Relaxed point defects in Sr2C3 (C2/m)

Each is one defect in a periodic cell, named by the atoms that it adds and removes. Nearby atoms may have rearranged, and its site needn't be the most stable one. Unless it was free, the lattice is the bulk crystal's, which may come from another functional.

N in place of one C atom (C29NSr20, charge +1), relaxed in r2SCAN+rVV10:
50
Lattice="4.3735 -1.9515 8.2614 6.2077 1.9515 -8.2618 5.2906 9.7577 -0.0002" pbc="T T T"
Sr 9.88 9.682 -7.045
Sr 7.309 3.917 -5.308
C 4.723 1.978 -4.977
C 9.967 7.821 -4.915
C 5.773 1.95 -4.15
C 11.039 7.815 -4.119
C 6.815 5.833 -3.352
C 6.833 1.923 -3.339
C 12.12 7.808 -3.335
Sr 9.479 1.971 -2.961
Sr 4.183 3.901 -2.962
Sr 9.471 5.852 -2.962
Sr 9.479 9.76 -2.963
Sr 6.833 3.923 -1.185
Sr 12.134 5.848 -1.184
Sr 6.882 7.79 -1.214
Sr 12.163 9.75 -1.173
C 4.199 1.96 -0.801
C 9.485 3.917 -0.792
C 4.194 5.875 -0.79
C 9.497 7.84 -0.796
C 14.918 9.778 -0.677
C 5.277 1.947 -0.017
C 10.564 3.874 -0.008
C 5.274 5.883 -0.006
C 10.575 7.808 -0.012
C 0.105 0 0.082
N 1.191 -0.026 0.766
C 6.352 1.93 0.774
C 11.64 3.822 0.782
C 6.355 5.897 0.78
C 11.651 7.782 0.778
Sr 3.739 0.002 1.174
Sr 8.953 2.025 1.219
Sr 3.707 3.894 1.17
Sr 9.012 5.856 1.174
Sr 6.408 -0.004 2.956
Sr 6.367 3.921 2.96
Sr 11.68 5.853 2.958
Sr 6.394 7.797 2.954
C 3.743 1.96 3.335
C 9.026 3.932 3.345
C 9.038 7.837 3.351
C 4.824 1.944 4.119
C 10.108 3.904 4.125
C 10.116 7.813 4.14
C 5.899 1.924 4.91
C 11.195 7.787 4.927
Sr 8.554 5.831 5.301
Sr 5.953 0.019 7.048

N in place of one C atom (C29NSr20, charge -1), relaxed in r2SCAN+rVV10:
50
Lattice="4.3735 -1.9515 8.2614 6.2077 1.9515 -8.2618 5.2906 9.7577 -0.0002" pbc="T T T"
Sr 9.852 9.7 -7.018
Sr 7.446 3.781 -5.378
C 4.731 1.931 -4.917
C 9.891 7.812 -4.94
C 5.742 5.77 -4.183
C 11 7.794 -4.194
C 5.79 1.939 -4.098
C 6.8 5.722 -3.383
C 12.071 7.765 -3.402
C 6.85 1.947 -3.294
Sr 9.538 2.034 -2.971
Sr 9.467 9.717 -3.009
Sr 4.255 3.873 -2.919
Sr 9.407 5.927 -2.921
Sr 6.883 3.932 -1.156
Sr 12.152 5.832 -1.193
Sr 11.896 9.719 -1.227
C 9.987 0.436 -0.941
Sr 1.672 1.848 -0.938
C 14.364 9.343 -0.865
C 9.51 3.98 -0.767
C 4.194 5.869 -0.765
C 9.546 7.865 -0.823
Sr 6.76 8.131 -0.845
C 4.365 2.018 -0.746
C 10.589 3.917 0.015
C 5.281 5.877 0.006
C 10.573 7.755 0.021
C 5.417 1.989 0.068
C 6.506 1.911 0.834
C 11.658 3.855 0.81
C 6.355 5.878 0.798
C 11.599 7.69 0.868
N 1.565 0.002 1.073
Sr 9.114 1.919 1.197
Sr 3.721 3.93 1.213
Sr 8.998 5.872 1.186
Sr 3.923 -0.001 1.288
Sr 6.414 3.882 2.939
Sr 6.471 7.931 2.9
Sr 6.446 0.009 3.05
Sr 11.638 5.818 2.99
C 9.023 3.903 3.308
C 3.889 2.054 3.407
C 9.095 7.813 3.439
C 4.943 1.996 4.224
C 10.174 7.794 4.217
C 6.019 1.906 5.002
C 11.278 7.765 4.962
Sr 8.551 5.767 5.255

N in place of one C atom (C29NSr20, charge -3), loosely relaxed in r2SCAN+rVV10:
50
Lattice="4.3735 -1.9515 8.2614 6.2077 1.9515 -8.2618 5.2906 9.7577 -0.0002" pbc="T T T"
N 6.163 2.341 -7.842
Sr 10.101 9.915 -7.145
Sr 7.209 3.812 -5.462
C 4.652 1.982 -4.87
C 9.987 7.807 -4.889
C 5.735 1.964 -4.09
C 11.071 7.811 -4.111
C 6.826 5.803 -3.41
C 6.811 1.946 -3.304
C 12.16 7.811 -3.34
Sr 9.475 1.955 -2.964
Sr 4.116 3.892 -2.95
Sr 9.442 5.844 -2.972
Sr 9.483 9.761 -2.892
Sr 6.808 3.905 -1.209
Sr 12.17 5.907 -1.18
Sr 12.302 9.762 -1.164
Sr 6.844 7.841 -1.143
C 4.15 2.01 -0.841
C 9.468 3.98 -0.803
C 4.242 5.847 -0.804
C 9.604 7.777 -0.836
C 14.925 9.863 -0.695
C 5.219 1.958 -0.046
C 10.552 3.957 -0.027
C 5.295 5.814 0.014
C 10.64 7.807 0.008
C 1.212 -0.136 0.799
C 6.275 1.947 0.773
C 11.632 3.939 0.76
C 6.36 5.818 0.817
C 11.695 7.807 0.828
Sr 3.714 -0.022 1.121
Sr 8.908 2.052 1.148
Sr 3.683 3.872 1.16
Sr 8.996 5.894 1.176
Sr 6.379 0.007 2.948
Sr 6.372 3.934 2.945
Sr 11.734 5.872 2.929
Sr 6.442 7.846 2.995
C 3.716 1.974 3.311
C 8.995 3.95 3.348
C 9.069 7.822 3.338
C 4.79 1.968 4.097
C 10.107 3.884 4.088
C 10.167 7.806 4.095
C 5.865 1.963 4.893
C 11.235 7.789 4.889
Sr 8.587 5.893 5.331
Sr 5.821 -0.122 7.18

N in place of one C atom (C29NSr20, charge -2, atomic moments summing to 0.4 μB), relaxed in r2SCAN+rVV10:
50
Lattice="4.3735 -1.9515 8.2614 6.2077 1.9515 -8.2618 5.2906 9.7577 -0.0002" pbc="T T T"
Sr 9.958 9.785 -7.138
Sr 7.317 3.922 -5.269
C 4.676 1.983 -4.964
C 9.933 7.874 -4.926
C 5.727 1.952 -4.141
C 11.014 7.8 -4.146
C 12.087 7.722 -3.354
C 6.784 1.916 -3.329
C 6.808 5.828 -3.331
Sr 9.435 1.947 -3.01
Sr 4.181 3.882 -2.956
Sr 9.459 5.88 -2.941
Sr 9.463 9.77 -2.94
Sr 6.847 3.877 -1.16
Sr 12.154 5.87 -1.162
Sr 12.184 9.75 -1.151
Sr 6.836 7.81 -1.138
C 4.218 2.018 -0.809
C 9.5 3.954 -0.79
C 4.21 5.903 -0.798
C 9.513 7.848 -0.809
C 14.789 9.82 -0.757
C 5.275 1.948 0.003
C 10.569 3.927 0.01
C 5.279 5.829 0.002
C 10.572 7.808 0.008
N 15.859 9.751 0.01
C 1.063 -0.061 0.772
C 6.334 1.908 0.821
C 11.638 3.853 0.81
C 6.348 5.802 0.803
C 11.63 7.738 0.819
Sr 9.007 1.946 1.142
Sr 3.669 0.006 1.158
Sr 3.692 3.885 1.167
Sr 8.991 5.877 1.17
Sr 6.393 3.879 2.949
Sr 6.381 -0.013 2.954
Sr 11.661 5.869 2.966
Sr 6.404 7.799 3.021
C 9.037 3.926 3.338
C 9.065 7.838 3.337
C 3.761 2.032 3.362
C 10.11 3.901 4.134
C 10.123 7.8 4.149
C 4.833 1.955 4.155
C 5.914 1.882 4.936
C 11.173 7.77 4.973
Sr 8.536 5.838 5.283
Sr 5.881 -0.031 7.136

N in place of one C atom (C29NSr20, atomic moments summing to 0.4 μB), loosely relaxed in r2SCAN+rVV10:
50
Lattice="4.3735 -1.9515 8.2614 6.2077 1.9515 -8.2618 5.2906 9.7577 -0.0002" pbc="T T T"
Sr 9.955 9.754 -7.107
Sr 7.319 3.936 -5.305
C 4.691 1.972 -4.967
C 9.96 7.848 -4.924
C 5.754 1.949 -4.16
C 5.749 5.855 -4.131
C 11.033 7.811 -4.133
C 6.82 1.927 -3.356
C 6.824 5.844 -3.34
C 12.11 7.773 -3.343
Sr 9.468 1.989 -2.999
Sr 4.183 3.889 -2.961
Sr 9.489 9.759 -2.955
Sr 9.482 5.858 -2.946
Sr 6.851 3.887 -1.178
Sr 12.164 5.854 -1.172
Sr 6.883 7.779 -1.178
Sr 12.163 9.736 -1.165
C 4.225 1.997 -0.809
C 9.5 3.929 -0.792
C 4.226 5.893 -0.799
C 9.509 7.859 -0.79
C 14.835 9.807 -0.766
N 0.002 0 -0.001
C 5.294 1.942 -0.015
C 10.575 3.909 0.001
C 5.299 5.849 -0.005
C 10.58 7.816 0.011
C 1.04 -0.05 0.763
C 6.365 1.9 0.786
C 11.648 3.865 0.795
C 6.374 5.83 0.788
C 11.649 7.762 0.806
Sr 3.708 0.024 1.162
Sr 8.994 1.978 1.178
Sr 3.707 3.904 1.169
Sr 9.022 5.872 1.174
Sr 6.391 3.9 2.946
Sr 6.389 -0.001 2.951
Sr 11.691 5.87 2.954
Sr 6.405 7.769 2.998
C 3.762 1.986 3.34
C 9.048 3.915 3.338
C 9.053 7.833 3.353
C 4.84 1.949 4.129
C 10.118 7.81 4.157
C 5.913 1.912 4.92
C 11.182 7.786 4.964
Sr 8.552 5.822 5.296
Sr 5.916 0.008 7.105
